Relaxed point defects in WRu2Ir (Ama2)

Each is one defect in a periodic cell, named by the atoms that it adds and removes. Nearby atoms may have rearranged, and its site needn't be the most stable one. Unless it was free, the lattice is the bulk crystal's, which may come from another functional.

One W vacancy (Ir12Ru24W11), relaxed in r2SCAN:
47
Lattice="8.7084 0 5.4732 8.7084 4.7512 -2.7366 -17.4168 0 5.4732" pbc="T T T"
Ir 7.628 3.946 -1.38
Ru 3.235 1.655 -0.001
W 5.515 3.16 0.008
Ir -3.246 0.794 1.338
Ru -1.049 3.911 1.304
Ru 3.218 3.907 1.302
Ir 1.095 0.783 1.363
Ru 7.622 3.956 1.364
Ru 11.982 3.959 1.363
W -5.449 1.58 2.741
W -1.082 1.593 2.746
W 3.26 1.59 2.743
Ru -7.617 3.159 2.74
Ru -3.233 3.179 2.714
Ru 1.085 3.173 2.745
Ru 5.425 3.191 2.721
W 7.628 1.602 2.753
Ru 9.802 3.179 2.751
Ru -11.974 0.789 4.122
Ru -7.619 0.799 4.13
Ru -3.298 0.785 4.106
Ru 1.089 0.797 4.114
Ru 5.473 0.809 4.116
Ir -5.434 3.943 4.091
Ir 7.61 3.936 4.125
Ir 11.986 3.943 4.129
Ir -1.091 3.969 4.102
Ir 3.257 3.964 4.1
Ru -9.791 1.59 5.478
Ru -5.447 1.59 5.481
Ru -1.093 1.588 5.462
Ru 3.265 1.588 5.465
Ru 7.663 1.659 5.475
W 1.075 3.148 5.49
W -7.605 3.171 5.496
W -3.264 3.163 5.482
W 5.372 3.162 5.481
Ir -11.996 0.804 6.819
Ir -7.621 0.797 6.844
Ir -3.26 0.79 6.832
Ir 1.086 0.781 6.835
Ru -1.087 3.942 6.844
Ru 3.262 3.941 6.843
W -5.447 1.603 8.225
W -1.08 1.581 8.211
Ru -3.275 3.173 8.211
Ru -7.62 0.776 9.601

One Ru vacancy (Ir12Ru23W12), relaxed in r2SCAN:
47
Lattice="8.7084 0 5.4732 8.7084 4.7512 -2.7366 -17.4168 0 5.4732" pbc="T T T"
Ir 7.611 3.962 -1.37
Ru 3.269 1.581 0.001
W 1.088 3.15 0.028
W 5.442 3.165 0.012
Ir -3.272 0.804 1.351
Ir 1.089 0.784 1.369
Ru -1.094 3.952 1.373
Ru 3.263 3.953 1.372
Ru 7.632 3.985 1.38
Ru 11.958 3.986 1.378
W 7.624 1.584 2.75
Ru -7.622 3.173 2.737
Ru -3.263 3.165 2.73
Ru 1.087 3.164 2.747
Ru 5.448 3.17 2.716
Ru 9.799 3.186 2.724
W -5.449 1.593 2.753
W -1.1 1.584 2.756
W 3.274 1.585 2.758
Ru -11.976 0.8 4.102
Ru -7.624 0.796 4.107
Ru -3.279 0.801 4.1
Ru 5.454 0.799 4.1
Ir -1.089 3.949 4.099
Ir -5.445 3.96 4.106
Ir 3.277 3.951 4.096
Ir 7.632 3.961 4.096
Ir 11.964 3.962 4.095
Ru -1.07 1.555 5.439
Ru 3.25 1.558 5.441
Ru -9.803 1.574 5.467
Ru -5.442 1.576 5.468
Ru 7.62 1.582 5.471
W 1.09 3.147 5.501
W -7.621 3.152 5.496
W -3.266 3.159 5.488
W 5.443 3.158 5.479
Ir -11.974 0.797 6.835
Ir -7.619 0.79 6.831
Ir -3.258 0.803 6.82
Ir 1.088 0.793 6.823
Ru -1.086 3.959 6.846
Ru 3.271 3.959 6.848
W -5.444 1.585 8.221
W -1.088 1.595 8.224
Ru -3.273 3.174 8.191
Ru -7.617 0.805 9.575

One Ir vacancy (Ir11Ru24W12), relaxed in r2SCAN:
47
Lattice="8.7084 0 5.4732 8.7084 4.7512 -2.7366 -17.4168 0 5.4732" pbc="T T T"
Ir 7.644 3.99 -1.377
Ru 3.236 1.563 0.024
W 1.088 3.15 0.006
W 5.441 3.161 0.008
Ir -3.268 0.792 1.362
Ru -1.101 3.945 1.376
Ru 3.267 3.941 1.374
Ru 7.622 3.961 1.364
Ru 11.983 3.963 1.366
W -5.445 1.584 2.747
W -1.084 1.573 2.726
W 3.264 1.571 2.73
W 7.626 1.592 2.737
Ru -7.621 3.171 2.731
Ru -3.261 3.165 2.745
Ru 1.09 3.152 2.721
Ru 5.439 3.16 2.736
Ru 9.797 3.168 2.736
Ru -11.982 0.811 4.119
Ru -7.62 0.804 4.112
Ru -3.261 0.807 4.104
Ru 1.089 0.799 4.102
Ru 5.446 0.813 4.115
Ir -5.465 3.99 4.096
Ir -1.087 3.959 4.097
Ir 3.27 3.957 4.096
Ir 7.614 3.96 4.09
Ir 11.978 3.96 4.091
Ru -9.799 1.582 5.471
Ru -5.435 1.58 5.471
Ru -1.094 1.585 5.469
Ru 3.269 1.587 5.47
Ru 7.65 1.565 5.497
W -7.62 3.176 5.457
W -3.269 3.168 5.482
W 1.09 3.158 5.473
W 5.449 3.158 5.489
Ir -11.97 0.793 6.835
Ir -7.618 0.796 6.831
Ir -3.265 0.794 6.834
Ir 1.089 0.79 6.834
Ru -1.079 3.954 6.854
Ru 3.254 3.953 6.856
W -5.444 1.592 8.213
W -1.089 1.585 8.222
Ru -3.266 3.172 8.216
Ru -7.62 0.8 9.597
